Relaxed point defects in Ag2CdSiTeSe3 (Cm)

Each is one defect in a periodic cell, named by the atoms that it adds and removes. Nearby atoms may have rearranged, and its site needn't be the most stable one. Unless it was free, the lattice is the bulk crystal's, which may come from another functional.

One interstitial N atom (Ag12Cd6NSe18Si6Te6, charge -3), loosely relaxed in r2SCAN+rVV10:
49
Lattice="8.3615 -4.1361 -6.0269 4.3177 -8.2721 6.0963 -4.3177 -8.2721 -6.0963" pbc="T T T"
Si 1.903 -12.239 -9.165
Cd 6.185 -12.419 -8.881
Se 4.223 -8.23 -7.953
Te 3.794 -12.189 -7.477
Ag 4.173 -14.564 -6.175
Ag -0.232 -10.56 -5.911
Ag 4.439 -10.108 -5.898
Ag 4.391 -6.346 -5.875
Se 1.939 -10.206 -4.552
N 4.484 -8.245 -4.612
Se -2.296 -6.062 -4.56
Se 6.196 -18.743 -4.525
Se 6.238 -14.337 -4.529
Se -2.396 -10.554 -4.467
Se 1.911 -6.319 -4.548
Se 2.11 -14.682 -4.446
Se 6.482 -5.742 -4.357
Se 6.484 -10.723 -4.31
Si 3.041 -8.248 -3.799
Si 10.305 -16.571 -3.216
Cd 6.201 -16.539 -3.063
Si 6.252 -12.554 -3.091
Si 10.297 -8.279 -3.084
Cd 6.047 -8.207 -3.055
Cd 1.927 -12.33 -3.02
Cd 1.91 -4.213 -2.983
Se 0.199 -8.332 -1.992
Se 4.365 -12.469 -1.788
Se 8.425 -8.294 -1.759
Se 4.319 -4.063 -1.777
Te 3.845 -16.609 -1.501
Te 8.245 -12.606 -1.496
Te -0.465 -12.301 -1.505
Te -0.504 -4.321 -1.532
Te 3.689 -8.206 -1.301
Ag -0.02 -1.999 -0.185
Ag -0.012 -14.613 -0.078
Ag 4.495 -10.51 -0.098
Ag 8.434 -10.287 -0.057
Ag 4.156 -14.349 0.03
Ag 0.089 -9.864 0.035
Ag 0.086 -6.805 0.01
Ag 4.437 -5.909 0.053
Se 2.221 -10.65 1.383
Se 2.135 -5.899 1.48
Se 6.384 -10.157 1.651
Cd 2.04 -8.306 2.718
Si 6.251 -8.28 2.953
Se 4.352 -8.265 4.208

One interstitial N atom (Ag12Cd6NSe18Si6Te6, charge -1), loosely relaxed in r2SCAN+rVV10:
49
Lattice="8.3615 -4.1361 -6.0269 4.3177 -8.2721 6.0963 -4.3177 -8.2721 -6.0963" pbc="T T T"
Cd 6.128 -12.422 -9.053
Se 4.356 -7.81 -7.866
Te 3.77 -12.341 -7.515
Ag 3.684 -9.813 -6.449
Ag -0.151 -10.475 -6.113
Ag 4.264 -14.532 -5.855
Ag 8.147 -10.4 -5.933
Ag 8.293 -6.021 -5.903
Ag 4.206 -6.176 -5.657
Se 5.753 -10.649 -4.95
Se 1.966 -14.737 -4.602
Se 1.894 -6.474 -4.557
Se -2.214 -10.569 -4.507
Se 1.916 -10.112 -4.531
Se -2.212 -5.971 -4.475
Se 6.468 -18.81 -4.359
Se 6.387 -14.259 -4.429
Se 6.325 -6.111 -4.227
Si 6.041 -12.27 -3.329
Cd 1.888 -12.449 -3.159
Cd 2.06 -4.125 -3.217
Si 1.909 -8.295 -3.145
Si 10.343 -8.281 -3.08
Si 6.211 -4.178 -3.097
Cd 6.334 -16.533 -2.984
Cd 6.432 -9.366 -2.682
N 7.259 -11.496 -2.472
Se 4.208 -12.398 -1.912
Se 8.505 -8.039 -1.758
Se 4.322 -4.11 -1.792
Se 0.118 -8.229 -1.729
Te 3.969 -8.187 -1.68
Te 3.919 -16.49 -1.569
Te -0.241 -4.073 -1.604
Te -0.389 -12.446 -1.54
Te 8.59 -12.205 -1.146
Ag 0.133 -14.745 -0.063
Ag 4.423 -10.429 -0.145
Ag 4.162 -14.191 -0.03
Ag 0.135 -10.172 -0.002
Ag 4.116 -6.013 0.051
Ag 8.841 -9.771 0.162
Se 2.273 -10.576 1.449
Se 6.495 -10.09 1.464
Se 1.963 -5.987 1.567
Si 2.107 -12.346 2.909
Si 6.325 -8.292 2.882
Cd 2.2 -8.335 2.969
Se 4.531 -8.365 4.264

One interstitial N atom (Ag12Cd6NSe18Si6Te6, charge +1), loosely relaxed in r2SCAN+rVV10:
49
Lattice="8.3615 -4.1361 -6.0269 4.3177 -8.2721 6.0963 -4.3177 -8.2721 -6.0963" pbc="T T T"
Cd 6.057 -12.35 -9.133
Se 4.251 -8.004 -7.891
Te 3.809 -12.35 -7.428
Ag 4.276 -14.773 -6.1
Ag 4.237 -9.907 -6.138
Ag 8.336 -10.56 -6.03
Ag -0.123 -10.494 -6.049
Ag 4.415 -6.563 -5.755
Se 2.05 -14.705 -4.639
Se 2.023 -10 -4.647
Se 2.027 -6.389 -4.619
Se 6.271 -14.153 -4.49
Se -2.242 -10.552 -4.488
Se 6.202 -10.582 -4.48
Se -2.152 -5.92 -4.526
Se 6.543 -18.792 -4.351
Se 6.49 -5.96 -4.34
Cd 1.68 -12.348 -3.351
Si 1.881 -8.219 -3.213
Cd 1.963 -4.093 -3.213
Cd 6.162 -16.412 -3.081
Cd 6.091 -8.337 -3.064
Si 10.33 -8.283 -3.094
Si 5.918 -12.376 -3.042
Si 6.223 -4.095 -3.021
Se 3.918 -12.378 -1.944
Se 0.055 -8.274 -1.855
Se 4.29 -4.058 -1.831
Se 8.465 -8.423 -1.746
N 6.827 -12.354 -1.621
Te -0.315 -4.125 -1.559
Te 3.844 -16.497 -1.541
Te -0.436 -12.354 -1.532
Te 3.774 -8.202 -1.529
Te 8.66 -12.392 -1.065
Ag 4.453 -10.553 -0.181
Ag 0.215 -14.631 -0.113
Ag 4.284 -14.155 -0.077
Ag 0.143 -1.847 -0.103
Ag 4.276 -5.917 -0.008
Ag 0.12 -10.084 0.058
Ag 8.808 -9.944 0.304
Se 2.265 -10.568 1.447
Se 6.415 -10.072 1.47
Se 2.084 -5.917 1.48
Cd 2.143 -8.259 2.797
Si 2.086 -12.327 2.898
Si 6.277 -8.234 2.864
Se 4.437 -8.242 4.195

One interstitial N atom (Ag12Cd6NSe18Si6Te6, charge -2, atomic moments summing to 0.7 μB), loosely relaxed in r2SCAN+rVV10:
49
Lattice="8.3615 -4.1361 -6.0269 4.3177 -8.2721 6.0963 -4.3177 -8.2721 -6.0963" pbc="T T T"
Cd 6.254 -12.392 -8.911
Se 4.257 -8.245 -7.92
Te 3.825 -12.259 -7.531
Ag 4.173 -14.624 -6.158
Ag -0.206 -10.548 -5.962
Ag 4.262 -10.163 -5.884
Ag 4.251 -6.349 -5.883
N 4.347 -8.256 -4.713
Se -2.26 -6.031 -4.555
Se 6.223 -18.769 -4.529
Se 2.102 -14.68 -4.453
Se 6.239 -14.314 -4.526
Se -2.326 -10.547 -4.462
Se 1.935 -10.236 -4.501
Se 1.928 -6.294 -4.506
Se 6.4 -10.703 -4.363
Se 6.424 -5.775 -4.443
Si 2.943 -8.258 -3.757
Si 10.349 -16.544 -3.204
Cd 6.032 -8.205 -3.159
Cd 6.256 -16.545 -3.084
Si 6.221 -12.531 -3.093
Si 10.31 -8.281 -3.082
Si 6.22 -4.004 -3.091
Cd 1.944 -12.397 -2.96
Cd 1.955 -4.133 -2.95
Se 0.262 -8.303 -1.997
Se 4.369 -12.457 -1.753
Se 8.413 -8.293 -1.806
Se 4.358 -4.11 -1.755
Te 3.887 -16.605 -1.527
Te 8.222 -12.555 -1.503
Te -0.459 -12.305 -1.493
Te -0.465 -4.297 -1.525
Te 3.788 -8.221 -1.34
Ag 0.025 -14.607 -0.067
Ag 8.467 -10.229 -0.05
Ag 0.064 -2.003 -0.146
Ag 4.18 -14.375 0.028
Ag 4.452 -10.521 -0.027
Ag 0.061 -9.849 0.011
Ag 0.031 -6.783 -0.002
Ag 4.37 -5.931 0.123
Se 2.187 -10.614 1.407
Se 2.086 -5.912 1.489
Se 6.403 -10.14 1.637
Cd 2.081 -8.291 2.777
Si 6.266 -8.274 2.956
Se 4.388 -8.271 4.24

One interstitial N atom (Ag12Cd6NSe18Si6Te6, atomic moments summing to 0.7 μB), loosely relaxed in r2SCAN+rVV10:
49
Lattice="8.3615 -4.1361 -6.0269 4.3177 -8.2721 6.0963 -4.3177 -8.2721 -6.0963" pbc="T T T"
Cd 6.032 -12.353 -9.122
Se 4.254 -8.026 -7.879
Te 3.792 -12.351 -7.43
Ag 4.28 -14.756 -6.092
Ag -0.125 -10.495 -6.063
Ag 4.236 -9.93 -6.119
Ag 8.333 -10.549 -6.037
Ag 4.405 -6.533 -5.727
Se 2.054 -14.709 -4.633
Se 2.013 -9.999 -4.643
Se 2.018 -6.39 -4.614
Se 6.27 -14.152 -4.499
Se 6.203 -10.574 -4.49
Se -2.239 -10.545 -4.492
Se -2.148 -5.932 -4.526
Se 6.544 -18.783 -4.346
Se 6.497 -5.965 -4.326
Cd 1.692 -12.351 -3.347
Si 1.878 -8.216 -3.213
Cd 1.977 -4.09 -3.214
Cd 6.193 -16.402 -3.079
Cd 6.1 -8.342 -3.053
Si 10.306 -8.274 -3.091
Si 5.943 -12.37 -3.036
Si 6.241 -4.091 -3.026
Se 3.927 -12.374 -1.976
Se 0.047 -8.271 -1.857
Se 4.305 -4.069 -1.837
Se 8.463 -8.407 -1.744
N 6.86 -12.345 -1.64
Te -0.316 -4.117 -1.576
Te 3.86 -16.5 -1.546
Te -0.439 -12.361 -1.545
Te 3.762 -8.212 -1.526
Te 8.714 -12.39 -1.102
Ag 4.407 -10.57 -0.155
Ag 0.202 -14.632 -0.102
Ag 4.272 -14.145 -0.086
Ag 0.122 -1.842 -0.094
Ag 0.105 -10.093 0.049
Ag 4.281 -5.931 -0.007
Ag 8.787 -9.971 0.326
Se 2.243 -10.575 1.451
Se 6.406 -10.073 1.469
Se 2.086 -5.901 1.469
Cd 2.153 -8.248 2.793
Si 2.06 -12.339 2.903
Si 6.295 -8.242 2.866
Se 4.455 -8.24 4.192
